Relaxed surfaces of AlMgLiO3 (Imm2)

Miller indices refer to the conventional cell with roughly a = 2.9 Å, b = 4.0 Å, c = 8.8 Å. A slab's termination, or an adsorbate's site, needn't be the most stable one. Unless it was free, the lattice is the bulk crystal's, which may come from another functional.

A (010) slab (6 Al, 6 Li, 6 Mg and 18 O atoms), relaxed in r2SCAN:
36
Lattice="2.8463 0 0 0 8.7867 0 0 0 24.2661" pbc="T T F"
Li 0 3.089 7.042
O 1.423 1.18 7.105
Mg 0 5.88 7.14
O 1.423 7.454 7.063
O 1.423 4.493 7.207
Al 0 8.783 7.309
Mg 1.423 1.568 9.133
O 0 3.074 9.136
Al 1.423 4.407 9.109
O 0 0.047 9.163
O 0 5.707 9.162
Li 1.423 7.34 9.177
O 1.423 1.266 11.125
Li 0 3.05 11.124
O 1.423 4.462 11.138
Mg 0 5.924 11.15
O 1.423 7.466 11.15
Al 0 8.781 11.153
O 0 0.069 13.128
Mg 1.423 1.531 13.116
O 0 3.073 13.116
Al 1.423 4.387 13.113
O 0 5.66 13.141
Li 1.423 7.444 13.142
O 1.423 1.314 15.104
Li 0 2.947 15.089
O 1.423 4.441 15.103
Mg 0 5.961 15.133
O 1.423 7.468 15.131
Al 0 0.014 15.157
Al 1.423 4.39 16.957
O 0 0.1 17.06
Mg 1.423 1.487 17.126
O 0 3.06 17.203
O 0 5.573 17.161
Li 1.423 7.483 17.224

A (103) slab (5 Al, 5 Li, 5 Mg and 15 O atoms), relaxed in r2SCAN with the first 6 atoms held:
30
Lattice="3.9785 0 0 -1.9892 6.1262 0 0 0 22.7203" pbc="T T F"
O 1.989 0.133 11.242
Li 0 0.159 11.268
Mg 1.989 2.228 11.294
Al 0 4.322 11.345
O 1.989 4.274 11.298
O 0 2.417 11.478
O 0 2.102 7.085
Li 0 4.038 7.137
Mg 0 0.049 7.186
O 1.989 4.041 7.204
O 1.989 0.305 7.33
Al 1.989 2.209 7.355
O 0 0.141 9.227
O 1.989 2.097 9.22
Al 1.989 0.169 9.303
Li 0 2.141 9.273
Mg 1.989 4.226 9.255
O 0 4.406 9.432
Mg 1.989 0.226 13.334
O 1.989 2.28 13.334
O 0 4.275 13.285
Al 0 2.357 13.396
Li 1.989 4.293 13.361
O 0 0.428 13.458
Al 0 0.344 15.306
O 0 2.257 15.306
O 1.989 0.296 15.425
Li 1.989 2.287 15.373
Mg 0 4.352 15.492
O 1.989 4.669 15.616
